Relaxed point defects in Cu2HgSnSe3S (Cm)

Each is one defect in a periodic cell, named by the atoms that it adds and removes. Nearby atoms may have rearranged, and its site needn't be the most stable one. Unless it was free, the lattice is the bulk crystal's, which may come from another functional.

One interstitial Br atom (BrCu12Hg6S6Se18Sn6, charge -1), loosely relaxed in r2SCAN:
49
Lattice="-4.0608 -8.1994 5.6756 4.0608 -8.1994 -5.6756 8.2161 -4.0997 5.6737" pbc="T T T"
S 3.883 -8.113 -4.274
Hg 6.038 -8.21 -2.874
Se 2.329 -10.269 -1.38
Se 6.25 -10.269 -1.192
Se 2.01 -6.112 -1.219
Se 1.826 -14.53 -0.951
Cu 4.04 -14.244 -0.037
Cu 4.113 -5.965 0.027
Cu 4.245 -10.344 0.136
Cu 8.244 -10.132 0.143
Se 0.847 -3.546 0.785
S 0.041 -8.706 0.947
S 3.979 -12.321 1.171
Se 8.262 -12.346 1.17
S 8.17 -8.174 1.245
Se 4.229 -8.149 1.151
Se 0.011 -12.382 1.283
S 4.285 -4.066 1.254
Br -0.862 -5.68 1.739
Hg 1.916 -8.141 2.57
Sn -1.806 -7.993 2.614
Sn 6.038 -16.5 2.715
Hg 6.052 -12.446 2.659
Sn 2.297 -3.977 2.742
Sn 2.09 -12.277 2.784
Sn 6.232 -8.206 2.778
Sn 10.177 -12.257 2.898
Hg 9.443 -16.557 3.306
Se 6.215 -14.519 4.339
Se 6.108 -10.303 4.253
Se 2.078 -10.228 4.328
Se 2.034 -6.075 4.314
Se 6.11 -18.45 4.392
Se 2.107 -14.27 4.407
Se -1.968 -9.929 4.352
Se 6.163 -6.247 4.464
Cu 8.16 -10.991 5.335
Cu 8.425 -14.686 5.378
Cu 4.113 -10.133 5.644
Cu 8.181 -5.646 5.601
Cu 4.182 -14.486 5.678
Cu 0.082 -10.396 5.659
Cu 4.044 -6.31 5.677
Cu 7.978 -18.577 5.87
Se 4.308 -12.295 6.76
Se 0.015 -8.21 6.789
S 3.939 -8.231 6.87
Hg 2.297 -12.393 8.432
Hg 6.112 -16.169 8.573

One interstitial Br atom (BrCu12Hg6S6Se18Sn6, charge +1), loosely relaxed in r2SCAN:
49
Lattice="-4.0608 -8.1994 5.6756 4.0608 -8.1994 -5.6756 8.2161 -4.0997 5.6737" pbc="T T T"
S 4.076 -9.236 -3.992
Sn 2.035 -8.416 -2.835
Se 2.014 -6.312 -1.309
Se 1.93 -10.335 -1.172
Se 6.132 -10.469 -1.139
Cu 4.124 -14.254 0.009
Cu 4.021 -10.441 0.039
Cu 8.239 -10.127 0.026
Cu 4.026 -6.078 0.007
Se 8.37 -12.324 1.099
Se 0.03 -12.034 1.143
Se 4.157 -8.256 1.1
Se 0.081 -4.281 1.08
S 4.006 -12.359 1.207
S 8.135 -8.203 1.18
S 3.984 -4.145 1.177
S -0.084 -8.188 1.269
Br 0.162 -14.95 1.451
Sn 6.214 -16.317 2.637
Hg 6.177 -12.241 2.628
Hg 2.061 -8.247 2.748
Sn 6.182 -8.209 2.698
Sn 2.077 -4.147 2.749
Sn 2.093 -12.33 2.763
Hg 10.169 -8.271 2.795
Hg 2.513 -16.507 3.143
Se 6.108 -18.325 4.23
Se 6.099 -14.35 4.305
Se 6.158 -10.196 4.333
Se 6.148 -6.195 4.29
Se -1.896 -6.13 4.252
Se 2.05 -10.338 4.385
Se -2.003 -10.213 4.369
Se 2.078 -6.142 4.369
Se 2.054 -14.277 4.481
Cu 8.243 -17.835 5.066
Cu 8.187 -6.316 5.519
Cu 8.071 -14.046 5.612
Cu 8.192 -10.507 5.614
Cu 4.12 -10.13 5.605
Cu 4.138 -6.249 5.628
Cu 4.132 -14.468 5.705
Cu 0.028 -10.415 5.7
Se 4.23 -12.28 6.767
Se 0.084 -8.223 6.77
S 4.066 -8.192 6.764
Hg 2.066 -12.295 8.312
Hg 6.123 -8.127 8.299
Sn 6.172 -12.296 8.441

One interstitial Br atom (BrCu12Hg6S6Se18Sn6, atomic moments summing to 0.8 μB), relaxed in r2SCAN:
49
Lattice="-4.0608 -8.1994 5.6756 4.0608 -8.1994 -5.6756 8.2161 -4.0997 5.6737" pbc="T T T"
S 4.188 -9.715 -3.813
Sn 2.302 -8.392 -2.93
Hg 6.332 -8.373 -2.691
Se 2.009 -6.333 -1.318
Se 1.923 -10.252 -1.177
Se 6.196 -10.483 -1.056
Cu 4.119 -14.233 0.005
Cu 4.026 -10.439 0.023
Cu 4.017 -6.047 0.002
Cu 8.303 -10.108 0.057
Se 0.05 -4.501 1.006
Se 8.499 -12.31 1.112
Se 0.017 -11.827 1.117
Se 4.148 -8.241 1.108
S 4 -12.348 1.221
S 8.154 -8.177 1.192
S 3.944 -4.124 1.204
S -0.106 -8.168 1.336
Br 0.084 -14.968 1.449
Hg 6.253 -12.248 2.546
Sn 6.183 -16.296 2.636
Sn 2.038 -12.342 2.735
Sn 6.189 -8.189 2.684
Hg 10.259 -8.311 2.773
Hg 2.083 -8.228 2.801
Sn 1.983 -4.102 2.751
Se 6.16 -18.284 4.246
Se 6.059 -14.307 4.283
Se 6.109 -10.208 4.287
Se 6.182 -6.193 4.303
Se -1.935 -6.1 4.288
Se 2.039 -14.306 4.448
Se 2.05 -10.358 4.386
Se -2.008 -10.222 4.363
Se 2.09 -6.109 4.386
Cu 8.261 -17.692 5.175
Cu 8.052 -13.903 5.54
Cu 8.15 -10.657 5.499
Cu 8.214 -6.459 5.516
Cu 4.106 -10.112 5.631
Cu 4.165 -6.232 5.64
Cu 4.091 -14.444 5.701
Cu 0.019 -10.412 5.695
Se 4.199 -12.266 6.79
Se 0.067 -8.213 6.767
S 4.061 -8.169 6.788
Hg 2.013 -12.262 8.34
Hg 6.168 -8.076 8.321
Sn 6.13 -12.279 8.48
